Relaxed structures from a DFT study of these cases:
- the Ti-N pair (Ti on Al's site and interstitial N) in Al (Fm-3m); 108-site supercell
- Ti on Al's site in Al (Fm-3m); 108-site supercell
- interstitial N in Al (Fm-3m); 108-site supercell

They can include metastable forms, forms that only their symmetry keeps from distorting, and reference structures, such as a clean host or a free molecule. Many lattices were held, and may come from another functional. Learned potentials proposed many of the starting structures, and made any amorphous part.

A supercell with Ti in place of Al and interstitial N (107 Al, 1 N and 1 Ti atoms), relaxed in r2SCAN:
109
Lattice="0 0 11.9621 11.9621 0 0 0 11.9621 0" pbc="T T T"
Al 3.985 3.992 0
Al 3.962 7.949 0.004
Al 0.005 7.972 0
N 6.886 10.873 1.089
Al 1.981 0.005 1.994
Al 9.995 0.013 1.978
Al 0.01 1.995 1.986
Al 3.966 2.014 1.992
Al 7.988 2.02 1.978
Al 1.982 4.002 1.999
Al 5.988 3.991 1.987
Al 9.97 3.997 1.986
Al 0.014 5.969 1.999
Al 3.981 5.967 1.997
Al 7.98 5.969 1.994
Al 5.971 7.926 2.004
Al 1.98 7.969 1.997
Al 9.989 7.954 1.992
Al 0.003 9.975 1.987
Al 3.939 9.958 2.004
Al 5.892 0.108 2.083
Al 8.083 9.879 2.083
Al 0.005 0 3.99
Al 7.98 0.005 4.036
Al 1.984 2.007 3.998
Al 5.983 2.014 4.009
Al 9.975 2 3.987
Al 0.004 3.991 3.988
Al 3.976 4 3.999
Al 7.974 3.992 3.99
Al 1.99 5.977 3.994
Al 5.978 5.967 3.993
Al 9.982 5.971 3.998
Al 7.971 7.949 4.013
Al 0.013 7.964 3.999
Al 3.971 7.958 4.004
Al 1.98 9.966 3.993
Al 5.971 9.958 4.036
Al 9.989 9.97 4.009
Al 3.962 11.958 4.013
Al 1.985 0.005 5.99
Al 5.981 0.005 5.993
Al 9.976 0.003 5.979
Al 0.005 1.998 5.979
Al 3.977 2.007 5.991
Al 7.977 2.001 5.979
Al 1.99 3.996 5.985
Al 5.976 4.002 5.993
Al 9.973 3.993 5.979
Al 0.008 5.977 5.985
Al 3.981 5.977 5.985
Al 7.979 5.973 5.99
Al 1.99 7.968 5.985
Al 5.978 7.969 5.995
Al 9.982 7.964 5.991
Al 0.014 9.963 5.993
Al 3.981 9.966 5.995
Al 7.98 9.968 5.993
Al 0.008 0.004 7.967
Al 3.985 0 7.97
Al 7.98 0.005 7.953
Al 1.996 1.998 7.97
Al 5.989 1.995 7.965
Al 9.974 1.999 7.96
Al 0.004 3.991 7.971
Al 3.986 3.991 7.971
Al 7.979 3.996 7.967
Al 1.99 5.977 7.966
Al 5.976 5.969 7.96
Al 9.973 5.983 7.97
Al 0.004 7.974 7.971
Al 3.976 7.964 7.962
Al 7.974 7.972 7.97
Al 1.982 9.963 7.96
Al 5.988 9.975 7.972
Al 9.97 9.976 7.965
Al 5.996 0.013 9.942
Al 5.983 7.954 9.948
Al 3.966 9.97 9.948
Al 7.988 9.984 9.942
Al 1.996 0.003 9.961
Al 9.983 0.015 9.954
Al 0.015 1.999 9.963
Al 3.988 2 9.962
Al 7.99 2.008 9.954
Al 1.996 3.993 9.964
Al 5.989 3.997 9.967
Al 9.974 4.002 9.963
Al 0.005 5.983 9.964
Al 3.977 5.971 9.955
Al 7.977 5.983 9.961
Al 1.984 7.964 9.955
Al 9.975 7.975 9.962
Al 0.01 9.976 9.967
Ti 7.995 0.02 11.942
Al 5.996 2.02 11.949
Al 9.983 2.008 11.947
Al 5.892 9.879 11.854
Al 9.995 9.984 11.949
Al 0.022 0.005 11.957
Al 3.938 0.005 11.957
Al 1.996 2.001 11.959
Al 0.008 3.996 11.958
Al 7.98 4.009 11.957
Al 1.985 5.973 11.958
Al 5.981 5.969 11.957
Al 9.976 5.983 11.959
Al 7.98 7.926 11.957
Al 1.981 9.968 11.957

A supercell with Ti in place of Al and interstitial N (107 Al, 1 N and 1 Ti atoms), relaxed in r2SCAN:
109
Lattice="0 0 11.9621 11.9621 0 0 0 11.9621 0" pbc="T T T"
Al 0.02 0 0.005
Al 2.001 1.99 0.007
Al 5.979 1.975 0.026
Al 9.945 1.97 0.032
Al 0.003 3.99 0.004
Al 3.98 3.994 0.004
Al 7.975 4.008 0.005
Al 5.97 5.984 0.013
Al 9.965 5.989 0.007
Al 0.006 7.968 0.004
Al 3.984 7.971 0.001
Al 7.972 7.96 0.009
Al 1.997 9.958 0.013
Al 5.975 9.962 0.024
Al 9.95 9.966 0.026
Al 3.972 11.959 0.009
Ti 7.941 11.929 0.085
Al -0.001 1.982 1.981
Al 3.978 1.992 1.991
Al 7.967 1.984 1.995
Al 1.994 3.993 1.991
Al 5.978 3.992 1.994
Al 9.957 3.986 1.981
Al 0.006 5.981 1.991
Al 3.978 5.986 2
Al 7.966 5.985 1.997
Al 1.998 7.965 2
Al 5.982 7.969 1.989
Al 9.967 7.965 1.991
Al 0.005 9.966 1.994
Al 3.982 9.969 1.989
Al 7.965 9.958 2.011
Al 1.997 11.954 1.997
Al 5.97 11.952 2.011
Al 9.958 11.955 1.995
Al 2.006 2 3.974
Al 5.978 1.988 3.983
Al 9.964 1.989 3.968
Al 0.012 4 3.971
Al 3.983 3.993 3.985
Al 7.972 3.995 3.972
Al 1.998 5.985 3.981
Al 5.975 5.983 3.99
Al 9.975 5.994 3.974
Al 0.006 7.97 3.985
Al 3.98 7.968 3.983
Al 7.97 7.963 3.979
Al 1.995 9.962 3.99
Al 5.971 9.958 3.989
Al 9.963 9.966 3.983
Al 0.007 11.959 3.972
Al 3.976 11.957 3.979
Al 7.966 11.953 3.98
Al 7.964 2.008 5.935
Al 9.983 11.951 5.935
Al 2.004 0.001 5.981
Al 5.968 0.004 5.976
Al 0.029 1.997 5.951
Al 3.98 1.992 5.981
Al 2.008 3.998 5.969
Al 5.969 4 5.975
Al 9.972 4.017 5.951
Al 0.011 5.995 5.969
Al 3.988 5.984 5.977
Al 7.976 5.991 5.981
Al 1.997 7.975 5.977
Al 5.973 7.962 5.978
Al 9.967 7.967 5.981
Al 0.012 9.956 5.975
Al 3.975 9.96 5.978
Al 7.979 9.955 5.976
Al 10.086 2.111 7.865
Al 7.893 11.881 7.897
Al 0.048 0.002 7.964
Al 2.013 2.002 7.971
Al 5.944 1.998 7.973
Al 0.033 4.02 7.973
Al 3.985 3.993 7.981
Al 7.976 4.035 7.964
Al 2.009 5.996 7.97
Al 5.976 5.986 7.981
Al 9.977 6.001 7.971
Al 0.006 7.972 7.981
Al 3.977 7.964 7.972
Al 7.971 7.969 7.978
Al 9.973 9.932 7.973
Al 1.999 9.963 7.981
Al 5.97 9.958 7.986
Al 3.982 11.959 7.978
N 9.003 1.028 8.873
Al 0.042 1.993 9.977
Al 3.986 1.984 9.982
Al 7.928 2.005 10.049
Al 2.004 3.993 9.968
Al 5.994 3.981 9.975
Al 9.968 4.029 9.977
Al 0.006 5.991 9.968
Al 3.979 5.986 9.975
Al 7.973 5.997 9.975
Al 1.999 7.966 9.975
Al 5.984 7.97 9.978
Al 9.959 7.973 9.982
Al 3.983 9.972 9.978
Al 7.965 9.956 10.005
Al 11.956 9.981 9.975
Al 9.98 11.915 10.049
Al 2.01 11.96 9.975
Al 5.968 11.952 10.005
Al 1.993 5.98 11.96

A supercell with Ti in place of Al and interstitial N (107 Al, 1 N and 1 Ti atoms), relaxed in r2SCAN:
109
Lattice="0 0 11.9621 11.9621 0 0 0 11.9621 0" pbc="T T T"
Al 3.962 0.01 0.047
Ti 7.978 0.005 0.003
Al 11.96 0.001 0.006
Al 1.982 2 0.01
Al 5.994 1.997 0.018
Al 9.96 1.991 0.008
Al 3.988 3.996 0.006
Al 7.985 4.006 0.01
Al 11.961 3.989 0.005
Al 1.985 5.972 0.009
Al 5.984 5.975 0.005
Al 9.966 5.981 0.004
Al 3.992 7.962 0.013
Al 7.983 7.956 0.008
Al 11.953 7.967 0.008
Al 1.976 9.974 0.015
Al 6.003 9.976 0.041
Al 9.958 9.985 0.005
Al 1.988 0 2
Al 5.997 0.004 1.991
Al 9.958 0.007 1.983
Al 3.992 1.993 1.994
Al 7.983 1.991 1.985
Al 11.956 1.992 1.986
Al 1.991 3.992 1.997
Al 5.997 3.995 1.994
Al 9.967 3.99 1.992
Al 3.98 5.972 2.005
Al 7.979 5.981 1.991
Al 11.958 5.977 2.001
Al 1.985 7.962 2.004
Al 5.991 7.977 1.99
Al 9.962 7.973 1.987
Al 3.989 9.973 1.995
Al 7.98 9.985 1.983
Al 11.947 9.971 1.996
Al 3.986 0.002 3.976
Al 7.981 0.001 3.985
Al 11.951 0.006 3.976
Al 1.982 2.007 3.982
Al 5.99 1.99 3.976
Al 9.961 1.992 3.981
Al 3.981 3.997 3.981
Al 7.98 3.989 3.986
Al 11.958 3.992 3.983
Al 1.991 5.978 3.988
Al 5.985 5.971 3.98
Al 9.975 5.977 3.983
Al 3.991 7.968 3.981
Al 7.982 7.967 3.978
Al 11.961 7.969 3.986
Al 1.989 9.965 3.983
Al 5.992 9.977 3.971
Al 9.971 9.971 3.972
Al 5.993 0.004 5.946
Al 3.981 9.957 5.939
Al 9.975 0 5.975
Al 3.99 2.005 5.973
Al 7.985 2 5.969
Al 11.957 2.007 5.97
Al 1.985 3.994 5.973
Al 5.979 3.996 5.98
Al 9.972 3.992 5.978
Al 0.001 5.978 5.978
Al 3.987 5.972 5.975
Al 7.984 5.972 5.972
Al 1.986 7.964 5.973
Al 5.977 7.959 5.967
Al 9.979 7.962 5.972
Al 7.99 9.974 5.964
Al 11.958 9.965 5.976
Al 1.982 11.958 5.97
Al 8.022 0.01 7.95
Al 3.922 0.058 7.909
Al 6.064 9.897 7.897
Al 11.95 0.002 7.973
Al 1.986 2.005 7.978
Al 5.998 2.025 7.975
Al 9.969 1.993 7.98
Al 3.987 3.999 7.974
Al 7.98 3.996 7.975
Al 11.956 3.997 7.969
Al 1.988 5.972 7.974
Al 5.982 5.969 7.971
Al 9.98 5.972 7.968
Al 3.977 7.928 7.965
Al 7.988 7.962 7.98
Al 11.956 7.968 7.978
Al 1.951 9.957 7.969
Al 9.97 9.973 7.976
N 4.997 10.952 8.985
Al 1.958 0.004 9.98
Al 9.966 0.004 9.985
Al 6.054 0.091 10.042
Al 3.987 2.025 9.985
Al 7.993 1.997 9.981
Al 11.951 1.99 9.977
Al 1.992 3.996 9.966
Al 5.995 3.991 9.982
Al 9.969 3.995 9.984
Al 3.984 5.969 9.97
Al 7.979 5.975 9.971
Al 11.955 5.971 9.973
Al 5.997 7.938 9.984
Al 1.98 7.959 9.965
Al 9.965 7.977 9.978
Al 8.016 9.976 9.99
Al 11.945 9.977 9.979
Al 3.91 9.897 10.051
